Relaxed structures from a DFT study of GaEt3 adsorbed on dried amorphous SiO2, with strained, exposed Si and 1.4 free OH per nm²

They can include metastable forms and reference structures, such as a clean host or a free molecule. Learned potentials proposed many of the starting structures, and made any amorphous part.

A slab (C6GaH23O58Si29), relaxed in r2SCAN+rVV10 with the first 34 atoms held:
117
Lattice="12.0481 0 0 -0.1842 12.0409 0 0 0 31" pbc="T T F"
H 6.495 8.504 5
H 1.397 2.37 5.221
H 5.891 4.253 5.189
H 11.44 11.547 5.236
O 0.269 11.591 5.618
O 0.771 2.226 5.933
O 8.161 3.645 6.092
H 10.633 4.226 6.212
Si 6.606 3.958 6.436
Si 6.571 8.685 6.449
Si 0.771 0.764 6.654
O 7.192 10.182 6.744
H 2.94 4.14 6.884
Si 9.444 3.98 7.027
O 5.941 2.668 7.147
O 7.549 7.546 7.092
O 5.076 8.57 7.086
O 2.237 0.405 7.21
O 6.488 5.182 7.481
O 9.145 0.083 7.704
O 11.695 0.874 7.784
O 9.067 5.368 7.81
O 3.884 10.753 7.875
O 9.703 2.679 7.951
Si 7.654 6.183 7.968
Si 7.948 10.878 8
Si 3.326 0.06 8.346
Si 10.2 1.178 8.301
Si 4.285 9.267 8.312
O 8.806 9.659 8.647
O 2.967 8.441 8.835
O 6.863 11.426 9.101
O 5.329 9.28 9.562
O 2.308 11.819 9.685
Si 2.981 4.294 8.351
O 3.097 5.886 8.505
O 4.487 1.138 8.65
Si 5.34 2.503 8.633
O 4.327 3.688 9.008
O 1.737 3.656 9.199
O 6.589 2.65 9.645
O 7.404 6.397 9.558
Si 2.873 7.035 9.588
O 10.467 1.08 9.869
O 1.404 6.782 10.228
Si 9.104 9.528 10.28
O 9.165 3.252 10.533
O 4.091 7.12 10.666
O 10.517 10.172 10.733
Si 7.066 11.626 10.682
O 8.113 0.942 10.849
Si 7.732 2.52 10.755
Si 1.364 3.326 10.755
O 9.013 7.998 10.789
Si 10.449 2.304 10.917
O 11.804 3.167 10.88
Si 7.744 7.003 11.024
Si 5.05 8.417 10.955
O 7.945 10.338 11.086
Si 2.025 0.294 11.16
O 2.085 1.935 11.211
O 6.447 7.852 11.525
O 0.312 11.905 11.499
O 5.787 11.932 11.642
O 1.778 4.634 11.667
Si 1.204 6.177 11.718
O 4.314 9.388 12.01
Si 11.323 10.766 12.019
O 7.218 2.975 12.19
O 8.088 5.898 12.164
O 2.825 11.643 12.25
O 10.196 1.609 12.332
O 11.736 6.133 12.297
O 1.932 7.332 12.629
O 0.186 9.553 12.592
Si 3.609 10.441 13.018
O 10.249 11.347 13.146
Si 9.323 0.536 13.233
Si 6.253 0.086 13.277
O 7.688 11.732 13.312
Si 1.198 8.58 13.405
H 3.568 5.43 13.45
H 0.243 2.623 13.716
H 2.732 2.411 13.806
Si 7.521 2.653 13.754
Si 8.302 5.688 13.781
Si 11.454 6.314 13.907
O 2.461 9.565 13.854
O 4.849 11.176 13.862
O 6.242 1.584 13.987
O 9.875 6.022 14.126
H 0.636 1.015 14.265
O 8.812 1.76 14.25
O 7.811 4.179 14.283
H 4.779 7.38 14.309
O 0.129 7.732 14.367
C 0.725 2.074 14.533
H 4.742 4.753 14.531
C 3.849 5.395 14.506
O 7.487 6.783 14.634
C 2.173 2.515 14.741
O 0.246 5.171 14.74
H 6.528 6.732 14.689
H 11.871 4.304 14.793
C 4.184 6.792 15.023
H 3.292 7.39 15.214
H 0.116 2.211 15.436
H 2.657 1.836 15.455
Ga 2.475 4.338 15.475
H 4.726 6.754 15.973
H 1.017 6.684 17.014
C 1.922 4.723 17.33
H 0.997 4.169 17.524
H 2.672 6.753 17.599
C 1.734 6.2 17.681
H 2.672 4.272 17.991
H 1.368 6.337 18.703

A slab (C6GaH23O58Si29), relaxed in r2SCAN+rVV10 with the first 34 atoms held:
117
Lattice="12.0481 0 0 -0.1842 12.0409 0 0 0 31" pbc="T T F"
H 6.495 8.504 5
H 1.397 2.37 5.221
H 5.891 4.253 5.189
H 11.44 11.547 5.236
O 0.269 11.591 5.618
O 0.771 2.226 5.933
O 8.161 3.645 6.092
H 10.633 4.226 6.212
Si 6.606 3.958 6.436
Si 6.571 8.685 6.449
Si 0.771 0.764 6.654
O 7.192 10.182 6.744
H 2.94 4.14 6.884
Si 9.444 3.98 7.027
O 5.941 2.668 7.147
O 7.549 7.546 7.092
O 5.076 8.57 7.086
O 2.237 0.405 7.21
O 6.488 5.182 7.481
O 9.145 0.083 7.704
O 11.695 0.874 7.784
O 9.067 5.368 7.81
O 3.884 10.753 7.875
O 9.703 2.679 7.951
Si 7.654 6.183 7.968
Si 7.948 10.878 8
Si 3.326 0.06 8.346
Si 10.2 1.178 8.301
Si 4.285 9.267 8.312
O 8.806 9.659 8.647
O 2.967 8.441 8.835
O 6.863 11.426 9.101
O 5.329 9.28 9.562
O 2.308 11.819 9.685
Si 2.976 4.293 8.354
O 3.065 5.885 8.523
Si 5.34 2.507 8.635
O 4.485 1.142 8.651
O 4.332 3.698 9.004
O 1.741 3.637 9.2
O 7.394 6.404 9.553
Si 2.863 7.041 9.605
O 6.589 2.649 9.652
O 10.462 1.073 9.869
O 1.407 6.803 10.278
Si 9.114 9.533 10.275
O 9.169 3.244 10.543
O 4.101 7.122 10.662
O 10.527 10.174 10.722
Si 7.069 11.623 10.682
Si 7.733 2.517 10.761
Si 1.367 3.321 10.76
O 9.019 8.001 10.783
O 8.114 0.939 10.856
Si 10.454 2.293 10.922
O 11.808 3.153 10.879
Si 7.743 7.016 11.007
Si 5.05 8.42 10.957
O 7.955 10.338 11.084
Si 2.034 0.294 11.163
O 2.094 1.935 11.227
O 6.457 7.869 11.531
O 0.318 11.911 11.502
O 5.794 11.923 11.645
O 1.773 4.628 11.668
Si 1.211 6.17 11.764
O 4.315 9.386 12.014
Si 11.34 10.758 12.009
O 8.09 5.91 12.146
O 7.23 2.971 12.202
O 10.209 1.59 12.337
O 2.834 11.641 12.25
O 11.749 6.116 12.36
O 0.213 9.544 12.554
O 1.945 7.314 12.684
H 4.101 4.157 12.887
H 5.59 5.08 12.979
Si 3.611 10.437 13.027
O 10.259 11.324 13.143
Si 9.333 0.513 13.232
H 4.056 5.89 13.201
Si 6.262 0.074 13.28
O 7.697 11.705 13.315
C 4.598 4.969 13.427
Si 1.202 8.584 13.418
Si 8.306 5.662 13.747
Si 7.54 2.636 13.762
O 2.457 9.576 13.861
O 4.854 11.174 13.862
O 6.263 1.568 13.99
Si 11.434 6.352 13.961
O 9.821 6.145 14.116
O 8.824 1.732 14.254
O 7.899 4.16 14.273
H 7.216 7.543 14.401
O 0.102 7.787 14.376
O 7.274 6.604 14.602
H 4.879 8.238 14.626
C 4.659 4.722 14.935
O 0.136 5.26 14.892
H 11.773 4.402 15.012
H 5.139 3.763 15.155
H 3.637 4.619 15.321
C 4.928 8.047 15.707
Ga 5.514 6.168 15.984
H 6.857 9.042 16.047
H 3.896 8.154 16.059
H 5.473 10.107 16.255
C 5.819 9.079 16.402
H 7.801 4.131 16.947
H 5.865 8.898 17.478
H 6.271 3.581 17.613
C 6.514 5.75 17.639
C 7.064 4.326 17.73
H 7.323 6.479 17.75
H 5.837 5.941 18.48
H 7.554 4.126 18.688

A slab (C6GaH23O58Si29), relaxed in r2SCAN+rVV10 with the first 34 atoms held:
117
Lattice="12.0481 0 0 -0.1842 12.0409 0 0 0 31" pbc="T T F"
H 6.495 8.504 5
H 1.397 2.37 5.221
H 5.891 4.253 5.189
H 11.44 11.547 5.236
O 0.269 11.591 5.618
O 0.771 2.226 5.933
O 8.161 3.645 6.092
H 10.633 4.226 6.212
Si 6.606 3.958 6.436
Si 6.571 8.685 6.449
Si 0.771 0.764 6.654
O 7.192 10.182 6.744
H 2.94 4.14 6.884
Si 9.444 3.98 7.027
O 5.941 2.668 7.147
O 7.549 7.546 7.092
O 5.076 8.57 7.086
O 2.237 0.405 7.21
O 6.488 5.182 7.481
O 9.145 0.083 7.704
O 11.695 0.874 7.784
O 9.067 5.368 7.81
O 3.884 10.753 7.875
O 9.703 2.679 7.951
Si 7.654 6.183 7.968
Si 7.948 10.878 8
Si 3.326 0.06 8.346
Si 10.2 1.178 8.301
Si 4.285 9.267 8.312
O 8.806 9.659 8.647
O 2.967 8.441 8.835
O 6.863 11.426 9.101
O 5.329 9.28 9.562
O 2.308 11.819 9.685
Si 2.981 4.291 8.351
O 3.091 5.884 8.505
O 4.487 1.139 8.65
Si 5.34 2.503 8.633
O 4.331 3.691 9.008
O 1.741 3.645 9.198
O 6.592 2.643 9.645
O 7.4 6.397 9.557
Si 2.872 7.035 9.588
O 10.456 1.071 9.87
O 1.403 6.782 10.23
Si 9.108 9.527 10.279
O 9.164 3.246 10.539
O 4.095 7.118 10.66
O 10.524 10.159 10.736
Si 7.065 11.624 10.683
Si 7.727 2.522 10.761
Si 1.361 3.318 10.753
O 9.011 7.997 10.789
O 8.106 0.942 10.871
Si 10.448 2.295 10.918
O 11.802 3.156 10.867
Si 7.738 7.007 11.019
Si 5.047 8.417 10.955
O 7.954 10.342 11.086
Si 2.026 0.289 11.163
O 2.083 1.93 11.217
O 6.452 7.869 11.523
O 0.312 11.896 11.497
O 5.786 11.922 11.644
O 1.764 4.629 11.662
Si 1.201 6.173 11.719
O 4.311 9.386 12.009
Si 11.326 10.759 12.023
O 7.211 2.991 12.191
O 8.075 5.912 12.169
O 10.205 1.598 12.334
O 11.734 6.128 12.303
O 2.821 11.634 12.256
O 1.93 7.326 12.629
O 0.188 9.551 12.609
Si 3.608 10.433 13.024
H 3.729 5.017 13.064
O 10.241 11.336 13.145
Si 9.319 0.531 13.228
Si 6.25 0.084 13.279
O 7.684 11.718 13.326
Si 1.204 8.571 13.414
H 5.08 6.017 13.597
H 0.244 2.61 13.748
Si 7.517 2.659 13.753
Si 8.276 5.688 13.784
H 2.732 2.651 13.908
C 4.359 5.26 13.92
Si 11.435 6.321 13.907
O 2.469 9.55 13.864
O 4.85 11.169 13.866
O 6.241 1.583 13.98
O 9.844 6.084 14.112
H 0.775 1.012 14.202
O 8.806 1.758 14.239
H 4.925 4.352 14.152
O 7.833 4.178 14.287
O 0.13 7.722 14.373
C 0.753 2.054 14.544
O 7.333 6.662 14.66
H 7.516 7.603 14.661
C 2.145 2.617 14.831
H 11.742 4.301 14.809
O 0.157 5.146 14.762
H 3.05 6.667 14.933
C 3.542 5.709 15.132
H 0.107 2.073 15.43
H 2.68 1.931 15.499
Ga 2.203 4.387 15.742
H 4.209 5.905 15.98
H 0.499 6.541 17.251
C 1.397 4.575 17.535
H 0.456 4.017 17.585
C 1.176 6.033 17.942
H 2.114 6.593 17.935
H 2.064 4.082 18.253
H 0.748 6.131 18.945

A slab (C6GaH23O58Si29), relaxed in r2SCAN+rVV10 with the first 34 atoms held:
117
Lattice="12.0481 0 0 -0.1842 12.0409 0 0 0 31" pbc="T T F"
H 6.495 8.504 5
H 1.397 2.37 5.221
H 5.891 4.253 5.189
H 11.44 11.547 5.236
O 0.269 11.591 5.618
O 0.771 2.226 5.933
O 8.161 3.645 6.092
H 10.633 4.226 6.212
Si 6.606 3.958 6.436
Si 6.571 8.685 6.449
Si 0.771 0.764 6.654
O 7.192 10.182 6.744
H 2.94 4.14 6.884
Si 9.444 3.98 7.027
O 5.941 2.668 7.147
O 7.549 7.546 7.092
O 5.076 8.57 7.086
O 2.237 0.405 7.21
O 6.488 5.182 7.481
O 9.145 0.083 7.704
O 11.695 0.874 7.784
O 9.067 5.368 7.81
O 3.884 10.753 7.875
O 9.703 2.679 7.951
Si 7.654 6.183 7.968
Si 7.948 10.878 8
Si 3.326 0.06 8.346
Si 10.2 1.178 8.301
Si 4.285 9.267 8.312
O 8.806 9.659 8.647
O 2.967 8.441 8.835
O 6.863 11.426 9.101
O 5.329 9.28 9.562
O 2.308 11.819 9.685
Si 2.976 4.293 8.355
O 3.064 5.885 8.523
Si 5.34 2.507 8.635
O 4.485 1.142 8.651
O 4.333 3.698 9.005
O 1.741 3.636 9.201
O 7.395 6.403 9.554
Si 2.863 7.041 9.604
O 6.59 2.648 9.652
O 10.461 1.072 9.869
O 1.407 6.803 10.278
Si 9.114 9.532 10.275
O 9.169 3.243 10.543
O 4.101 7.122 10.661
O 10.527 10.174 10.721
Si 7.069 11.622 10.682
Si 7.733 2.516 10.762
Si 1.366 3.32 10.76
O 9.019 8 10.783
O 8.114 0.938 10.857
Si 10.454 2.292 10.922
O 11.807 3.152 10.878
Si 7.744 7.015 11.008
Si 5.05 8.42 10.957
O 7.955 10.337 11.084
Si 2.034 0.294 11.163
O 2.093 1.934 11.227
O 6.458 7.868 11.53
O 0.318 11.911 11.502
O 5.794 11.921 11.645
O 1.77 4.628 11.669
Si 1.21 6.169 11.764
O 4.314 9.386 12.013
Si 11.34 10.758 12.008
O 8.091 5.91 12.148
O 7.229 2.969 12.202
O 10.21 1.589 12.337
O 2.834 11.64 12.251
O 11.748 6.118 12.359
O 0.213 9.544 12.554
O 1.945 7.313 12.685
H 4.13 4.178 12.805
H 5.616 5.098 12.94
Si 3.611 10.436 13.027
H 4.078 5.908 13.133
O 10.259 11.322 13.142
Si 9.332 0.511 13.231
Si 6.262 0.072 13.281
O 7.697 11.703 13.315
C 4.614 4.985 13.364
Si 1.202 8.584 13.418
Si 8.307 5.661 13.749
Si 7.54 2.634 13.762
O 2.457 9.576 13.861
O 4.854 11.173 13.863
O 6.263 1.566 13.991
Si 11.435 6.353 13.961
O 9.821 6.146 14.118
O 8.824 1.73 14.254
O 7.899 4.158 14.273
O 0.102 7.788 14.377
H 7.253 7.545 14.455
O 7.275 6.596 14.61
H 4.884 8.24 14.607
C 4.639 4.725 14.87
O 0.138 5.26 14.89
H 11.777 4.401 15.006
H 5.107 3.76 15.094
H 3.608 4.627 15.233
C 4.924 8.041 15.686
Ga 5.483 6.153 15.951
H 3.892 8.159 16.034
H 6.863 9.013 16.044
H 5.49 10.09 16.252
C 5.824 9.058 16.393
H 7.659 4.018 16.939
H 5.863 8.868 17.468
H 6.1 3.539 17.592
C 6.442 5.694 17.62
C 6.924 4.246 17.716
H 7.283 6.386 17.742
H 5.764 5.917 18.453
H 7.397 4.024 18.678

A slab (C6GaH23O58Si29), relaxed in r2SCAN+rVV10 with the first 34 atoms held:
117
Lattice="12.0481 0 0 -0.1842 12.0409 0 0 0 31" pbc="T T F"
H 6.495 8.504 5
H 1.397 2.37 5.221
H 5.891 4.253 5.189
H 11.44 11.547 5.236
O 0.269 11.591 5.618
O 0.771 2.226 5.933
O 8.161 3.645 6.092
H 10.633 4.226 6.212
Si 6.606 3.958 6.436
Si 6.571 8.685 6.449
Si 0.771 0.764 6.654
O 7.192 10.182 6.744
H 2.94 4.14 6.884
Si 9.444 3.98 7.027
O 5.941 2.668 7.147
O 7.549 7.546 7.092
O 5.076 8.57 7.086
O 2.237 0.405 7.21
O 6.488 5.182 7.481
O 9.145 0.083 7.704
O 11.695 0.874 7.784
O 9.067 5.368 7.81
O 3.884 10.753 7.875
O 9.703 2.679 7.951
Si 7.654 6.183 7.968
Si 7.948 10.878 8
Si 3.326 0.06 8.346
Si 10.2 1.178 8.301
Si 4.285 9.267 8.312
O 8.806 9.659 8.647
O 2.967 8.441 8.835
O 6.863 11.426 9.101
O 5.329 9.28 9.562
O 2.308 11.819 9.685
Si 3.096 4.312 8.328
O 3.154 5.903 8.501
Si 5.375 2.484 8.63
O 4.468 1.155 8.661
O 4.442 3.731 9.014
O 1.882 3.612 9.13
O 7.33 6.404 9.539
O 6.685 2.544 9.554
Si 2.864 7.034 9.585
O 10.436 1.147 9.893
O 1.38 6.759 10.189
Si 9.073 9.458 10.261
O 11.786 3.389 10.426
Si 1.344 3.352 10.63
O 10.522 10.047 10.611
O 9.121 3.244 10.685
O 4.056 7.132 10.688
Si 7.088 11.572 10.727
Si 7.715 2.429 10.764
Si 10.545 2.458 10.84
O 8.956 7.934 10.79
O 8.138 0.878 10.917
Si 7.661 6.971 11.014
Si 4.998 8.441 10.971
Si 1.932 0.296 11.1
O 7.972 10.288 11.115
O 1.921 1.932 11.194
O 0.236 11.841 11.268
O 1.745 4.604 11.617
O 6.394 7.858 11.554
Si 1.128 6.123 11.661
O 5.875 11.751 11.8
Si 11.302 10.716 11.851
O 4.2 9.394 12.009
O 6.959 2.859 12.102
O 7.959 5.807 12.104
O 11.653 6.045 12.223
O 2.613 11.59 12.233
O 10.862 2.027 12.356
O 0.107 9.501 12.504
O 1.831 7.245 12.627
O 10.301 11.483 12.891
Si 3.378 10.389 13.007
Si 1.048 8.494 13.352
Si 10.317 0.982 13.464
Si 5.882 11.834 13.474
Si 7.471 2.404 13.571
O 8.765 1.421 13.717
Si 8.202 5.457 13.69
Si 11.318 6.208 13.829
O 2.286 9.467 13.848
O 4.438 11.199 13.934
O 6.266 1.363 14.019
O 9.732 5.952 14.02
O 7.03 10.888 14.036
H 1.181 1.424 14.099
O 7.923 3.888 14.148
H 6.883 7.164 14.232
O -0.044 7.661 14.284
H 9.273 8.894 14.373
O 7.162 6.317 14.589
H 0.657 11.795 14.555
O -0.026 5.039 14.715
C 0.709 0.796 14.859
C 11.275 1.152 15.028
H 0.877 5.185 15.002
H 10.444 9.875 15.22
C 9.456 9.415 15.318
H 11.165 2.19 15.361
Ga 8.143 10.849 15.467
H 10.822 0.534 15.813
H 1.263 0.935 15.788
H 10.243 7.715 16.43
H 5.712 0.164 16.479
H 8.08 1.073 16.534
C 9.438 8.451 16.506
H 8.501 7.894 16.564
C 7.855 0.065 16.895
C 6.201 12.007 17.315
H 9.572 8.976 17.455
H 5.955 11.016 17.703
H 8.33 11.931 17.75
H 6.148 0.689 18.1

A slab (C6GaH23O58Si29), relaxed in r2SCAN+rVV10 with the first 34 atoms held:
117
Lattice="12.0481 0 0 -0.1842 12.0409 0 0 0 31" pbc="T T F"
H 6.495 8.504 5
H 1.397 2.37 5.221
H 5.891 4.253 5.189
H 11.44 11.547 5.236
O 0.269 11.591 5.618
O 0.771 2.226 5.933
O 8.161 3.645 6.092
H 10.633 4.226 6.212
Si 6.606 3.958 6.436
Si 6.571 8.685 6.449
Si 0.771 0.764 6.654
O 7.192 10.182 6.744
H 2.94 4.14 6.884
Si 9.444 3.98 7.027
O 5.941 2.668 7.147
O 7.549 7.546 7.092
O 5.076 8.57 7.086
O 2.237 0.405 7.21
O 6.488 5.182 7.481
O 9.145 0.083 7.704
O 11.695 0.874 7.784
O 9.067 5.368 7.81
O 3.884 10.753 7.875
O 9.703 2.679 7.951
Si 7.654 6.183 7.968
Si 7.948 10.878 8
Si 3.326 0.06 8.346
Si 10.2 1.178 8.301
Si 4.285 9.267 8.312
O 8.806 9.659 8.647
O 2.967 8.441 8.835
O 6.863 11.426 9.101
O 5.329 9.28 9.562
O 2.308 11.819 9.685
Si 3.097 4.311 8.329
O 3.169 5.902 8.494
Si 5.377 2.482 8.63
O 4.472 1.151 8.662
O 4.439 3.723 9.019
O 1.874 3.621 9.128
O 6.704 2.55 9.53
O 7.332 6.408 9.54
Si 2.871 7.03 9.579
O 10.434 1.145 9.895
O 1.39 6.748 10.18
Si 9.08 9.46 10.258
O 11.791 3.373 10.456
Si 1.352 3.352 10.633
O 10.535 10.044 10.592
O 9.129 3.238 10.71
O 4.061 7.129 10.685
Si 7.092 11.573 10.726
Si 7.714 2.435 10.756
O 8.959 7.937 10.795
O 8.133 0.884 10.911
Si 10.549 2.44 10.863
Si 7.661 6.978 11.015
Si 4.998 8.441 10.968
Si 1.934 0.3 11.099
O 7.984 10.293 11.116
O 1.939 1.935 11.192
O 0.234 11.857 11.264
O 1.757 4.603 11.618
O 6.396 7.866 11.552
Si 1.143 6.123 11.659
Si 11.307 10.717 11.835
O 5.883 11.744 11.804
O 4.199 9.393 12.007
O 6.921 2.876 12.07
O 7.961 5.804 12.098
O 11.658 6.045 12.201
O 2.608 11.592 12.237
O 10.861 1.999 12.382
O 0.129 9.514 12.48
O 1.835 7.259 12.612
O 10.288 11.459 12.872
Si 3.376 10.39 13.003
Si 1.052 8.502 13.342
Si 10.257 0.938 13.463
Si 7.428 2.417 13.54
Si 5.886 11.84 13.479
O 8.727 1.46 13.656
Si 8.232 5.466 13.677
Si 11.354 6.215 13.812
O 2.29 9.47 13.851
O 4.441 11.194 13.928
O 6.228 1.381 13.998
O 9.77 5.901 14.016
O 7.848 3.916 14.129
O 7.062 10.961 14.083
O -0.064 7.683 14.256
H 9.56 8.76 14.413
O 7.341 6.477 14.596
H 11.964 4.239 14.677
O 0.174 5.163 14.69
H 6.408 6.277 14.7
H 0.163 1.286 14.824
C 11.156 1.112 15.069
H 4.938 8.548 15.121
Ga 7.286 9.475 15.127
H 10.426 3.159 15.399
C 9.193 9.17 15.36
H 9.664 10.153 15.445
H 11.137 0.162 15.61
C 5.633 8.797 15.93
C 10.608 2.236 15.957
H 9.643 1.955 16.382
H 9.083 7.288 16.445
H 5.875 7.863 16.445
H 4.736 10.727 16.411
C 9.564 8.263 16.532
H 10.642 8.097 16.583
H 11.282 2.469 16.782
C 4.982 9.786 16.902
H 4.054 9.382 17.316
H 9.254 8.695 17.487
H 5.639 10.01 17.746

The free adsorbate (C6GaH15), relaxed in r2SCAN+rVV10:
22
C6GaH15
Ga 0.086 -0.269 -0.337
C -0.778 1.619 1.848
C -0.931 0.206 1.286
H -1.396 1.775 2.737
H 0.254 1.832 2.13
H -1.07 2.377 1.118
H -1.984 -0.008 1.067
H -0.657 -0.537 2.045
C 2.015 2.044 -0.394
C 1.464 0.858 -1.186
H 2.468 1.724 0.547
H 2.783 2.587 -0.952
H 1.231 2.758 -0.14
H 1.028 1.206 -2.132
H 2.276 0.187 -1.488
C -1.422 -2.824 -0.521
C -0.305 -2.012 -1.177
H -1.202 -3.035 0.528
H -2.373 -2.286 -0.541
H -1.585 -3.785 -1.017
H -0.53 -1.832 -2.235
H 0.63 -2.585 -1.186

A slab (H8O58Si29), relaxed in r2SCAN+rVV10 with the first 34 atoms held:
95
Lattice="12.0481 0 0 -0.1842 12.0409 0 0 0 27" pbc="T T F"
H 6.495 8.504 5
H 1.397 2.37 5.221
H 5.891 4.253 5.189
H 11.44 11.547 5.236
O 0.269 11.591 5.618
O 0.771 2.226 5.933
O 8.161 3.645 6.092
H 10.633 4.226 6.212
Si 6.606 3.958 6.436
Si 6.571 8.685 6.449
Si 0.771 0.764 6.654
O 7.192 10.182 6.744
H 2.94 4.14 6.884
Si 9.444 3.98 7.027
O 5.941 2.668 7.147
O 7.549 7.546 7.092
O 5.076 8.57 7.086
O 2.237 0.405 7.21
O 6.488 5.182 7.481
O 9.145 0.083 7.704
O 11.695 0.874 7.784
O 9.067 5.368 7.81
O 3.884 10.753 7.875
O 9.703 2.679 7.951
Si 7.654 6.183 7.968
Si 7.948 10.878 8
Si 3.326 0.06 8.346
Si 10.2 1.178 8.301
Si 4.285 9.267 8.312
O 8.806 9.659 8.647
O 2.967 8.441 8.835
O 6.863 11.426 9.101
O 5.329 9.28 9.562
O 2.308 11.819 9.685
Si 3.055 4.285 8.359
O 3.134 5.879 8.517
O 4.478 1.137 8.642
Si 5.373 2.463 8.631
O 4.419 3.693 9.026
O 1.827 3.62 9.2
O 7.369 6.401 9.546
O 6.684 2.408 9.581
Si 2.866 7.03 9.591
O 10.397 1.059 9.875
O 1.398 6.759 10.226
Si 9.113 9.492 10.26
O 9.153 3.203 10.589
O 10.553 10.104 10.63
O 11.816 3.175 10.75
Si 1.382 3.316 10.739
O 4.084 7.116 10.669
Si 7.05 11.574 10.703
Si 7.726 2.481 10.786
O 8.999 7.968 10.776
Si 10.489 2.292 10.925
Si 7.707 7.005 11.011
Si 5.026 8.421 10.955
O 8.143 0.882 11.14
O 7.965 10.311 11.077
Si 1.992 0.28 11.152
O 2.061 1.919 11.238
O 0.272 11.892 11.436
O 6.431 7.876 11.521
O 5.74 11.871 11.608
O 1.761 4.619 11.667
Si 1.165 6.154 11.72
Si 11.275 10.753 11.939
O 4.258 9.373 12
O 7.016 3.066 12.077
O 8.011 5.878 12.129
O 11.693 6.089 12.289
O 2.759 11.613 12.256
O 10.347 1.613 12.351
O 1.874 7.316 12.635
O 0.141 9.575 12.579
O 10.08 11.315 12.929
Si 9.18 0.548 12.982
Si 3.538 10.407 13.019
Si 6.181 0.04 13.265
Si 1.119 8.566 13.394
O 7.586 11.666 13.369
Si 7.34 2.691 13.633
Si 8.203 5.684 13.746
O 6.105 1.585 13.874
Si 11.365 6.293 13.897
O 2.401 9.527 13.857
O 4.773 11.146 13.855
O 8.664 1.818 13.953
O 9.767 6.025 14.076
O 7.637 4.193 14.226
O 0.019 7.736 14.324
O 7.378 6.792 14.585
H 6.435 6.672 14.699
O 0.112 5.204 14.797
H 11.769 4.332 14.886
